Relaxed surfaces of Ba2MgBr6 (P21/c)

Miller indices refer to the conventional cell with roughly a = 7.2 Å, b = 8.4 Å, c = 12.3 Å, beta = 123.9°. A slab's termination, or an adsorbate's site, needn't be the most stable one. Unless it was free, the lattice is the bulk crystal's, which may come from another functional.

A (10-2) slab (8 Ba, 24 Br and 4 Mg atoms), relaxed in RPBE:
36
Lattice="8.4727 0 0 0 13.0959 0 0 0 26.1877" pbc="T T F"
Br 3.898 4.233 8.213
Br 0.338 10.781 8.213
Br 5.441 0.47 8.477
Br 7.268 7.018 8.477
Br 1.651 1.283 9.403
Ba 0.957 4.785 9.42
Br 2.585 7.831 9.403
Ba 3.279 11.333 9.42
Mg 4.196 2.32 9.995
Mg 0.04 8.868 9.995
Br 6.72 3.349 10.697
Br 5.989 9.897 10.697
Ba 5.191 6.43 11.124
Ba 7.518 12.978 11.124
Br 2.942 4.027 11.824
Br 1.294 10.574 11.824
Br 4.393 0.523 12.08
Br 8.316 7.071 12.08
Br 0.157 1.588 14.108
Br 4.079 8.136 14.108
Br 5.53 4.632 14.364
Br 7.179 11.18 14.364
Ba 3.281 2.228 15.064
Ba 0.955 8.776 15.064
Br 1.753 5.31 15.491
Br 2.484 11.858 15.491
Mg 4.276 6.338 16.192
Mg 8.433 12.886 16.192
Br 5.888 0.827 16.785
Ba 7.516 3.873 16.767
Br 6.822 7.375 16.785
Ba 5.193 10.421 16.767
Br 1.205 1.64 17.711
Br 3.031 8.188 17.711
Br 4.575 4.425 17.974
Br 8.135 10.973 17.974

A (10-2) slab with H added as an adsorbate (8 Ba, 24 Br, 1 H and 4 Mg atoms), relaxed in RPBE with the first 24 atoms held:
37
Lattice="8.4727 0 0 0 13.0959 0 0 0 26.1877" pbc="T T F"
Br 3.898 4.233 6.963
Br 0.338 10.781 6.963
Br 5.441 0.47 7.227
Br 7.268 7.018 7.227
Br 1.651 1.283 8.153
Ba 0.957 4.785 8.17
Br 2.585 7.831 8.153
Ba 3.279 11.333 8.17
Mg 4.196 2.32 8.745
Mg 0.04 8.868 8.745
Br 6.72 3.349 9.447
Br 5.989 9.897 9.447
Ba 5.191 6.43 9.874
Ba 7.518 12.978 9.874
Br 2.942 4.027 10.574
Br 1.294 10.574 10.574
Br 4.393 0.523 10.83
Br 8.316 7.071 10.83
Br 0.157 1.588 12.858
Br 4.079 8.136 12.858
Br 5.53 4.632 13.114
Br 7.179 11.18 13.114
Ba 3.281 2.228 13.814
Ba 0.955 8.776 13.814
Br 1.718 5.309 14.197
Br 2.479 11.888 14.27
Mg 4.232 6.313 14.914
Mg 8.367 12.855 14.894
Br 5.896 0.819 15.539
Br 6.793 7.379 15.545
Ba 5.181 10.397 15.533
Ba 7.496 3.943 15.639
Br 3.001 8.18 16.448
Br 1.251 1.561 16.543
Br 4.476 4.399 16.689
Br 8.129 10.962 16.709
H 0.296 2.979 17.662

A (10-2) slab with H added as an adsorbate (8 Ba, 24 Br, 1 H and 4 Mg atoms, net moment 1 μB), relaxed in RPBE with the first 24 atoms held:
37
Lattice="8.4727 0 0 0 13.0959 0 0 0 26.1877" pbc="T T F"
Br 3.898 4.233 6.963
Br 0.338 10.781 6.963
Br 5.441 0.47 7.227
Br 7.268 7.018 7.227
Br 1.651 1.283 8.153
Ba 0.957 4.785 8.17
Br 2.585 7.831 8.153
Ba 3.279 11.333 8.17
Mg 4.196 2.32 8.745
Mg 0.04 8.868 8.745
Br 6.72 3.349 9.447
Br 5.989 9.897 9.447
Ba 5.191 6.43 9.874
Ba 7.518 12.978 9.874
Br 2.942 4.027 10.574
Br 1.294 10.574 10.574
Br 4.393 0.523 10.83
Br 8.316 7.071 10.83
Br 0.157 1.588 12.858
Br 4.079 8.136 12.858
Br 5.53 4.632 13.114
Br 7.179 11.18 13.114
Ba 3.281 2.228 13.814
Ba 0.955 8.776 13.814
Br 1.731 5.309 14.213
Br 2.479 11.87 14.253
Mg 4.253 6.322 14.931
Mg 8.399 12.866 14.923
Br 5.89 0.82 15.537
Br 6.802 7.371 15.543
Ba 5.183 10.406 15.523
Ba 7.504 3.9 15.571
Br 1.222 1.604 16.493
Br 3.013 8.18 16.456
Br 4.515 4.398 16.697
Br 8.131 10.961 16.716
H 0.198 3.138 17.966

A (10-2) slab with H added as an adsorbate (8 Ba, 24 Br, 1 H and 4 Mg atoms), relaxed in RPBE with the first 24 atoms held:
37
Lattice="8.4727 0 0 0 13.0959 0 0 0 26.1877" pbc="T T F"
Br 3.898 4.233 6.963
Br 0.338 10.781 6.963
Br 5.441 0.47 7.227
Br 7.268 7.018 7.227
Br 1.651 1.283 8.153
Ba 0.957 4.785 8.17
Br 2.585 7.831 8.153
Ba 3.279 11.333 8.17
Mg 4.196 2.32 8.745
Mg 0.04 8.868 8.745
Br 6.72 3.349 9.447
Br 5.989 9.897 9.447
Ba 5.191 6.43 9.874
Ba 7.518 12.978 9.874
Br 2.942 4.027 10.574
Br 1.294 10.574 10.574
Br 4.393 0.523 10.83
Br 8.316 7.071 10.83
Br 0.157 1.588 12.858
Br 4.079 8.136 12.858
Br 5.53 4.632 13.114
Br 7.179 11.18 13.114
Ba 3.281 2.228 13.814
Ba 0.955 8.776 13.814
Br 2.506 11.853 14.215
Br 1.833 5.263 14.409
Mg 4.308 6.402 14.941
Mg 0.007 12.84 14.95
Ba 7.448 3.757 15.516
Br 6.845 7.403 15.465
Ba 5.228 10.441 15.543
Br 5.93 0.712 15.612
H 4.753 3.328 15.708
Br 1.214 1.612 16.48
Br 3.051 8.238 16.467
Br 8.214 10.898 16.707
Br 4.74 4.799 17.123

A (10-2) slab with H added as an adsorbate (8 Ba, 24 Br, 1 H and 4 Mg atoms, net moment 1 μB), relaxed in RPBE with the first 24 atoms held:
37
Lattice="8.4727 0 0 0 13.0959 0 0 0 26.1877" pbc="T T F"
Br 3.898 4.233 6.963
Br 0.338 10.781 6.963
Br 5.441 0.47 7.227
Br 7.268 7.018 7.227
Br 1.651 1.283 8.153
Ba 0.957 4.785 8.17
Br 2.585 7.831 8.153
Ba 3.279 11.333 8.17
Mg 4.196 2.32 8.745
Mg 0.04 8.868 8.745
Br 6.72 3.349 9.447
Br 5.989 9.897 9.447
Ba 5.191 6.43 9.874
Ba 7.518 12.978 9.874
Br 2.942 4.027 10.574
Br 1.294 10.574 10.574
Br 4.393 0.523 10.83
Br 8.316 7.071 10.83
Br 0.157 1.588 12.858
Br 4.079 8.136 12.858
Br 5.53 4.632 13.114
Br 7.179 11.18 13.114
Ba 3.281 2.228 13.814
Ba 0.955 8.776 13.814
Br 2.496 11.866 14.222
Br 1.849 5.277 14.439
Mg 4.331 6.426 14.967
Mg 0.001 12.866 14.954
Br 6.866 7.449 15.439
Ba 7.491 3.806 15.512
Ba 5.226 10.482 15.549
Br 5.931 0.778 15.584
H 4.489 3.395 15.813
Br 1.217 1.638 16.482
Br 3.057 8.272 16.466
Br 8.191 10.952 16.734
Br 4.853 4.888 17.161

A (10-2) slab (8 Ba, 24 Br and 4 Mg atoms), relaxed in r2SCAN+rVV10:
36
Lattice="8.2216 0 0 0 12.3953 0 0 0 25.3559" pbc="T T F"
Br 0.181 2.084 8.1
Br 3.93 8.281 8.1
Br 5.365 4.606 8.212
Br 6.968 10.803 8.212
Ba 3.213 2.442 9.11
Br 1.636 5.378 9.066
Ba 0.898 8.639 9.11
Br 2.474 11.576 9.066
Mg 0.001 0.126 9.766
Mg 4.11 6.323 9.766
Br 5.778 1.056 10.527
Br 6.555 7.254 10.527
Ba 7.343 4.007 10.832
Ba 4.989 10.205 10.832
Br 1.339 1.69 11.557
Br 2.772 7.887 11.557
Br 4.208 4.496 11.733
Br 8.124 10.693 11.733
Br 0.098 5.739 13.623
Br 4.013 11.937 13.623
Br 6.883 2.348 13.799
Br 5.45 8.545 13.799
Ba 0.878 0.03 14.524
Ba 3.233 6.228 14.524
Br 2.444 2.981 14.829
Br 1.667 9.179 14.829
Mg 8.221 3.912 15.589
Mg 4.112 10.109 15.589
Ba 5.009 1.595 16.245
Ba 7.324 7.793 16.245
Br 5.747 4.857 16.289
Br 6.585 11.055 16.289
Br 1.254 5.629 17.143
Br 2.857 11.827 17.143
Br 8.041 1.953 17.256
Br 4.291 8.151 17.256

A (10-2) slab with CO added as an adsorbate (8 Ba, 24 Br, 1 C, 4 Mg and 1 O atoms), relaxed in r2SCAN+rVV10 with the first 22 atoms held:
38
Lattice="8.2216 0 0 0 12.3953 0 0 0 25.3559" pbc="T T F"
Br 0.181 2.084 6.85
Br 3.93 8.281 6.85
Br 5.365 4.606 6.962
Br 6.968 10.803 6.962
Br 1.636 5.378 7.816
Br 2.474 11.576 7.816
Ba 3.213 2.442 7.86
Ba 0.898 8.639 7.86
Mg 0.001 0.126 8.516
Mg 4.11 6.323 8.516
Br 5.778 1.056 9.277
Br 6.555 7.254 9.277
Ba 7.343 4.007 9.582
Ba 4.989 10.205 9.582
Br 1.339 1.69 10.307
Br 2.772 7.887 10.307
Br 4.208 4.496 10.483
Br 8.124 10.693 10.483
Br 0.098 5.739 12.373
Br 4.013 11.937 12.373
Br 6.883 2.348 12.549
Br 5.45 8.545 12.549
Ba 0.876 0.029 13.275
Ba 3.236 6.224 13.271
Br 2.439 2.982 13.58
Br 1.669 9.174 13.576
Mg 8.214 3.909 14.33
Mg 4.112 10.108 14.337
Ba 5.001 1.591 15.003
Br 5.753 4.86 15.045
Ba 7.324 7.794 14.988
Br 6.586 11.046 15.046
Br 1.252 5.629 15.894
Br 2.85 11.81 15.901
Br 8.05 1.955 16.012
Br 4.291 8.146 16.006
C 3.319 2.78 17.358
O 2.696 3.139 18.22

A (100) slab (8 Ba, 24 Br and 4 Mg atoms), relaxed in r2SCAN+rVV10:
36
Lattice="8.2216 0 0 0 12.0936 0 0 0 25.8468" pbc="T T F"
Br 5.352 3.15 7.814
Br 6.981 9.197 7.814
Ba 7.305 0.371 8.626
Ba 5.027 6.418 8.626
Br 1.533 2.473 8.787
Br 2.578 8.519 8.787
Br 8.09 5.811 9.099
Br 4.242 11.857 9.099
Mg 3.951 2.241 9.867
Mg 0.159 8.288 9.867
Br 3.889 4.644 11.01
Br 0.222 10.691 11.01
Br 6.44 2.014 11.242
Br 5.892 8.061 11.242
Ba 0.775 4.041 11.704
Ba 3.336 10.088 11.704
Br 2.699 1.353 12.114
Br 1.412 7.4 12.114
Br 6.81 5.289 13.733
Br 5.523 11.336 13.733
Ba 4.886 2.601 14.143
Ba 7.446 8.648 14.143
Br 2.329 4.629 14.605
Br 1.782 10.676 14.605
Br 8 1.999 14.837
Br 4.332 8.046 14.837
Mg 8.062 4.402 15.98
Mg 4.27 10.449 15.98
Br 3.979 0.832 16.748
Br 0.131 6.879 16.748
Br 5.643 4.17 17.06
Br 6.689 10.217 17.06
Ba 0.917 0.225 17.221
Ba 3.194 6.272 17.221
Br 1.241 3.493 18.033
Br 2.87 9.54 18.033

A (10-4) slab (16 Ba, 48 Br and 8 Mg atoms), relaxed in r2SCAN+rVV10:
72
Lattice="8.2216 0 0 0 23.3795 0 0 0 26.6601" pbc="T T F"
Br 8.114 4.429 7.965
Br 4.218 16.118 7.965
Br 6.912 8.53 8.183
Br 5.42 20.22 8.183
Ba 5.328 3.204 8.358
Ba 7.005 14.893 8.358
Br 6.39 0.23 8.573
Br 2.272 9.417 8.587
Br 5.942 11.92 8.573
Br 1.839 21.107 8.587
Mg 0.02 10.684 8.966
Mg 4.091 22.373 8.966
Br 2.857 1.276 9.205
Br 1.254 12.965 9.205
Br 3.915 5.949 9.311
Br 0.196 17.639 9.311
Ba 0.767 6.779 9.881
Ba 3.344 18.469 9.881
Ba 4.872 9.375 10.619
Ba 7.46 21.065 10.619
Br 5.496 3.203 11.501
Br 7.981 10.108 11.454
Br 6.836 14.893 11.501
Br 4.352 21.797 11.454
Br 1.656 4.144 11.824
Br 2.455 15.834 11.824
Br 6.439 6.658 11.939
Br 5.894 18.348 11.939
Mg 4.01 5.461 11.963
Mg 0.101 17.151 11.963
Br 0.086 0.474 12.125
Br 4.025 12.163 12.125
Br 2.726 7.692 12.391
Br 1.385 19.382 12.391
Ba 3.193 1.223 12.576
Ba 0.918 12.913 12.576
Ba 7.304 4.203 14.084
Ba 5.028 15.893 14.084
Br 5.496 9.424 14.269
Br 6.837 21.114 14.269
Br 4.197 4.953 14.535
Br 8.135 16.643 14.535
Br 1.783 10.458 14.721
Mg 4.212 11.655 14.697
Br 2.328 22.148 14.721
Mg 8.121 23.345 14.697
Br 5.767 1.282 14.836
Br 6.566 12.972 14.836
Br 1.386 2.223 15.16
Br 0.241 7.008 15.206
Br 2.725 13.913 15.16
Br 3.87 18.698 15.206
Ba 3.349 7.741 16.042
Ba 0.761 19.431 16.042
Ba 7.455 10.337 16.779
Ba 4.877 22.026 16.779
Br 4.306 11.167 17.349
Br 8.026 22.856 17.349
Br 6.968 4.151 17.455
Br 5.364 15.84 17.455
Mg 8.202 6.432 17.694
Mg 4.13 18.122 17.694
Br 2.279 5.196 18.087
Br 5.95 7.699 18.073
Br 1.832 16.886 18.087
Br 6.383 19.389 18.073
Ba 1.217 2.223 18.302
Ba 2.894 13.912 18.302
Br 1.31 8.586 18.477
Br 2.801 20.276 18.477
Br 4.004 0.998 18.695
Br 0.107 12.688 18.695

A (10-3) slab (12 Ba, 36 Br and 6 Mg atoms), relaxed in r2SCAN+rVV10 with the first 20 atoms held:
54
Lattice="8.2216 0 0 0 17.376 0 0 0 27.7232" pbc="T T F"
Br 1.376 2.099 11.766
Br 5.487 9.416 11.929
Br 0.156 6.673 12.452
Br 1.69 10.299 12.581
Ba 4.962 15.662 12.627
Mg 4.111 11.515 12.854
Ba 3.259 7.368 13.082
Br 6.532 12.731 13.128
Br 8.065 16.357 13.256
Br 2.735 13.613 13.78
Br 6.846 3.555 13.943
Br 3.955 0.811 14.467
Br 2.421 4.437 14.596
Ba 7.37 9.801 14.641
Mg 0 5.654 14.869
Ba 0.852 1.507 15.096
Br 5.8 6.87 15.142
Br 4.267 10.496 15.271
Br 1.376 7.752 15.794
Br 5.487 15.07 15.958
Br 5.349 3.759 7.827
Br 1.816 4.645 8.4
Br 0.187 1.2 8.458
Br 6.389 7.024 8.747
Ba 5.276 9.99 8.866
Br 8.05 11.332 8.85
Mg 4.068 5.806 8.989
Ba 3.245 1.835 9.232
Br 2.842 8 9.588
Br 6.835 15.285 9.908
Ba 7.445 4.126 10.355
Br 3.93 12.512 10.385
Br 2.446 16.141 10.417
Mg 8.185 17.371 10.741
Br 5.81 1.247 11.15
Ba 0.805 13.288 11.133
Br 4.345 4.81 11.335
Br 0.234 12.358 16.388
Ba 4.915 3.88 16.59
Br 1.699 15.921 16.573
Mg 4.074 17.173 16.982
Br 6.557 1.028 17.306
Br 8.041 4.657 17.338
Ba 3.334 13.042 17.369
Br 2.724 1.883 17.815
Br 6.953 9.169 18.135
Ba 7.356 15.334 18.491
Mg 8.179 11.363 18.734
Br 3.939 5.836 18.873
Ba 1.166 7.178 18.858
Br 2.278 10.144 18.976
Br 5.927 12.523 19.323
Br 4.298 15.968 19.266
Br 1.238 13.409 19.897
